Relaxed structures: ZnS0.5625Se0.4375/Zn0.5Mg0.5S on GaAs(001)

Each layer is strained to the substrate's lattice, and an alloy is one quasirandom cell.

Bulk ZnS0.5625Se0.4375, strained in its (001) plane (9 S, 7 Se and 16 Zn atoms), relaxed in r2SCAN+rVV10:
32
Lattice="7.9917 0 0 0 7.9917 0 0 0 10.5717" pbc="T T T"
Zn 3.922 0.005 0.735
Zn 0.07 0.069 0.668
Zn 0.014 3.926 0.722
Zn 3.986 3.99 0.788
S 1.975 0.021 2.028
Se 6.013 0.018 2.019
S 1.978 3.975 2.022
S 6.016 3.973 2.018
Zn 1.931 5.989 3.244
Zn 1.992 2.003 3.308
Zn 6.066 5.931 3.32
Zn 5.999 2.057 3.383
S 0.03 2.007 4.605
S 3.966 2.008 4.599
S 0.032 5.985 4.611
Se 3.969 5.986 4.607
Zn 0.065 0.005 5.86
Zn 3.928 0.072 5.924
Zn 3.921 3.926 5.937
Zn 0.072 3.991 5.871
S 1.976 0.022 7.233
Se 6.013 0.023 7.223
S 1.975 3.975 7.233
Se 6.013 3.975 7.223
Zn 1.929 2.007 8.534
Zn 1.991 5.987 8.467
Zn 5.996 5.995 8.588
Zn 6.067 1.999 8.657
S 0.036 2.01 9.931
Se 3.965 2.011 9.923
Se 0.033 5.982 9.936
Se 3.96 5.981 9.93

A superlattice of the two layers (12 Mg, 39 S, 9 Se and 36 Zn atoms), relaxed in r2SCAN:
96
Lattice="7.9917 0 0 0 7.9917 0 0 0 31.8321" pbc="T T T"
Zn 0.072 0.022 0.648
Zn 3.925 0.013 0.658
Zn 0.018 3.972 0.692
Zn 3.985 3.986 0.69
S 1.992 0.018 1.982
Se 6.001 0.006 1.977
S 1.997 3.973 1.969
S 6.001 3.98 1.965
Zn 1.952 5.984 3.209
Zn 1.994 2.003 3.266
Zn 5.994 2.054 3.33
Zn 6.054 5.923 3.291
S 0.025 2.003 4.566
S 3.967 2.006 4.569
S 0.035 5.979 4.57
Se 3.97 5.983 4.596
Zn 0.06 0.001 5.837
Zn 0.07 3.984 5.847
Zn 3.922 0.076 5.91
Zn 3.919 3.917 5.921
S 1.97 0.02 7.222
Se 6.01 0.02 7.215
S 1.971 3.97 7.219
Se 6.013 3.97 7.212
Zn 1.929 2.007 8.533
Zn 1.987 5.98 8.466
Zn 5.99 5.99 8.586
Zn 6.066 1.996 8.653
S 0.038 2.013 9.934
Se 3.962 2.015 9.933
Se 0.03 5.979 9.936
Se 3.955 5.972 9.938
Zn 0.076 0.07 11.244
Zn 3.915 0.002 11.31
Zn 0.02 3.927 11.306
Zn 3.979 3.987 11.391
S 1.972 0.019 12.619
Se 6.015 0.016 12.586
S 1.965 3.982 12.641
S 6.028 3.974 12.615
Zn 1.982 1.99 13.923
Zn 6.077 5.945 13.91
Zn 1.917 6.008 13.877
Zn 6.013 2.038 13.967
S 0.019 1.962 15.24
S 3.981 2.014 15.187
Se 3.988 5.98 15.204
S 0.011 6.04 15.259
Zn 0.016 0.022 16.572
Mg 3.992 0.071 16.638
Mg 0.018 3.987 16.617
Mg 3.98 3.926 16.678
S 6.077 0.058 17.925
S 1.922 0.005 17.966
S 6.012 3.946 18.012
S 1.981 3.992 18.06
Zn 1.963 1.969 19.285
Zn 6.031 1.972 19.28
Zn 1.971 6.024 19.289
Mg 6.023 6.026 19.302
S 3.995 1.931 20.508
S 0.003 1.996 20.596
S 3.931 6.056 20.579
S 0.07 5.996 20.655
Zn 0.026 0.023 21.887
Zn 3.97 0.025 21.866
Zn 0.026 3.973 21.898
Mg 3.967 3.97 21.871
S 5.991 0 23.109
S 2.001 0.064 23.182
S 6.047 3.998 23.175
S 1.94 3.936 23.251
Mg 6.02 1.973 24.531
Mg 6.019 6.02 24.543
Zn 1.974 1.973 24.55
Mg 1.973 6.02 24.556
S 3.943 1.994 25.84
S 0.059 1.93 25.916
S 3.999 6 25.907
S 7.99 6.06 25.985
Zn 0.026 0.026 27.305
Mg 3.972 0.025 27.274
Mg 0.019 3.972 27.281
Mg 3.979 3.975 27.262
S 6.042 0.063 28.597
S 5.989 3.938 28.633
S 1.949 0.003 28.667
S 2.003 3.999 28.68
Zn 1.994 2.007 29.94
Zn 5.999 1.989 29.941
Mg 6.006 6.004 29.944
Zn 1.983 5.992 29.951
S 0.007 2.008 31.215
S 3.991 1.999 31.212
S 0.06 5.983 31.276
S 3.935 5.994 31.255
